Relaxed structures: P-31c Ti6O(0001) on P63/mmc Ti(0001)

1 cell of Ti6O(0001) on 3 of Ti(0001), with [2-1-10] along [1-100]; the film is strained by −0.4% and −0.4% in the plane and +0.3% along its normal. The learned potential PET-MAD placed the film on the substrate, for up to three pairs of terminations. DFT then relaxed up to 6 Å on each side of the interface, with the rest of the substrate held and the rest of the film rigid, and the same atoms of each slab alone.

The interface (3 O and 33 Ti atoms), relaxed in r2SCAN+rVV10:
36
Lattice="0 5.0749 0 -4.395 -2.5375 0 0 0 38.4" pbc="T T F"
Ti -2.939 -1.69 7.122
Ti -1.474 0.847 7.122
Ti -0.009 3.385 7.122
Ti -2.93 1.691 9.293
Ti 0 1.691 9.293
Ti -1.465 4.228 9.293
Ti -2.93 -1.692 11.652
Ti -1.465 0.846 11.652
Ti 0 3.383 11.652
Ti -1.471 -0.843 13.949
Ti -2.934 1.695 13.95
Ti -0.006 1.693 13.947
Ti -4.384 0.839 16.252
Ti -1.454 0.835 16.255
Ti -2.916 3.374 16.252
Ti -4.385 -0.851 18.59
Ti -1.464 -0.843 18.589
Ti -2.938 1.688 18.589
Ti -4.393 0.836 20.867
Ti -1.455 0.853 20.865
Ti -2.906 3.369 20.867
O -1.452 2.531 22.093
Ti -2.905 1.698 23.323
Ti -0.007 1.692 23.323
Ti -1.446 4.206 23.322
Ti -2.921 -1.683 25.573
Ti -4.366 0.835 25.575
Ti -1.463 0.827 25.573
O -2.916 -0.006 26.811
Ti -4.368 -0.848 28.03
Ti -1.464 -0.844 28.032
Ti -2.914 1.667 28.03
Ti -1.448 0.895 30.26
Ti -2.874 3.349 30.263
Ti -0.033 3.352 30.257
O -1.45 2.532 31.27

The strained slab of P-31c Ti6O(0001) alone (3 O and 18 Ti atoms), relaxed in r2SCAN+rVV10:
21
Lattice="0 5.0749 0 -4.395 -2.5375 0 0 0 25.92" pbc="T T F"
Ti -4.364 -0.861 6.651
Ti -2.929 1.681 6.654
Ti -1.452 4.23 6.661
Ti -1.453 0.868 8.822
Ti -2.896 3.362 8.83
Ti -0.008 3.366 8.826
O -1.452 2.532 10.081
Ti -2.907 1.698 11.315
Ti -0.006 1.693 11.316
Ti -1.447 4.209 11.315
Ti -2.921 -1.682 13.563
Ti -4.366 0.837 13.566
Ti -1.464 0.829 13.564
O -2.917 -0.004 14.802
Ti -4.369 -0.846 16.021
Ti -1.465 -0.842 16.023
Ti -2.914 1.669 16.021
Ti -0.034 3.354 18.248
Ti -1.449 0.897 18.251
Ti -2.875 3.351 18.253
O -1.45 2.534 19.261

The interface (3 O and 33 Ti atoms), relaxed in r2SCAN+rVV10:
36
Lattice="0 5.0749 0 -4.395 -2.5375 0 0 0 38.4" pbc="T T F"
Ti -2.939 -1.69 7.604
Ti -1.474 0.847 7.604
Ti -0.009 3.385 7.604
Ti -2.93 1.691 9.775
Ti 0 1.691 9.775
Ti -1.465 4.228 9.775
Ti -2.93 -1.692 12.134
Ti -1.465 0.846 12.134
Ti 0 3.383 12.134
Ti -4.394 -0.839 14.447
Ti -1.469 -0.845 14.447
Ti -2.92 1.689 14.448
Ti -1.446 0.84 16.724
Ti -4.388 0.862 16.722
Ti -2.934 3.38 16.723
O -4.387 2.539 17.954
Ti -4.38 -0.862 19.183
Ti -1.444 -0.83 19.182
Ti -2.942 1.699 19.183
Ti -1.464 0.866 21.433
Ti -2.898 3.381 21.434
Ti -0.004 3.37 21.434
O -1.455 2.537 22.668
Ti -2.9 1.696 23.902
Ti -0.001 1.709 23.902
Ti -1.463 4.211 23.903
Ti -2.94 -1.692 26.152
Ti -1.442 0.833 26.152
Ti -4.378 0.866 26.153
O -4.385 2.542 27.389
Ti -4.383 -0.863 28.602
Ti -2.937 1.705 28.604
Ti -1.438 4.238 28.603
Ti -2.921 -1.684 30.805
Ti -4.394 0.838 30.801
Ti -1.471 0.854 30.798

The strained slab of P-31c Ti6O(0001) alone (3 O and 18 Ti atoms), relaxed in r2SCAN+rVV10:
21
Lattice="0 5.0749 0 -4.395 -2.5375 0 0 0 25.6" pbc="T T F"
O -4.375 2.538 6.506
Ti -4.377 -0.887 7.499
Ti -1.417 -0.814 7.496
Ti -2.954 1.71 7.499
Ti -1.444 0.871 9.714
Ti -2.903 3.371 9.718
Ti -0.005 3.385 9.716
O -1.449 2.542 10.959
Ti -4.392 -0.824 12.194
Ti -2.896 1.7 12.195
Ti -1.459 4.215 12.196
Ti -2.936 -1.688 14.444
Ti -1.439 0.837 14.444
Ti -4.374 0.87 14.446
O -4.381 -2.529 15.682
Ti -4.379 -0.859 16.894
Ti -2.933 1.709 16.897
Ti -1.434 4.242 16.895
Ti -2.917 -1.68 19.098
Ti -4.39 0.842 19.094
Ti -1.467 0.858 19.091
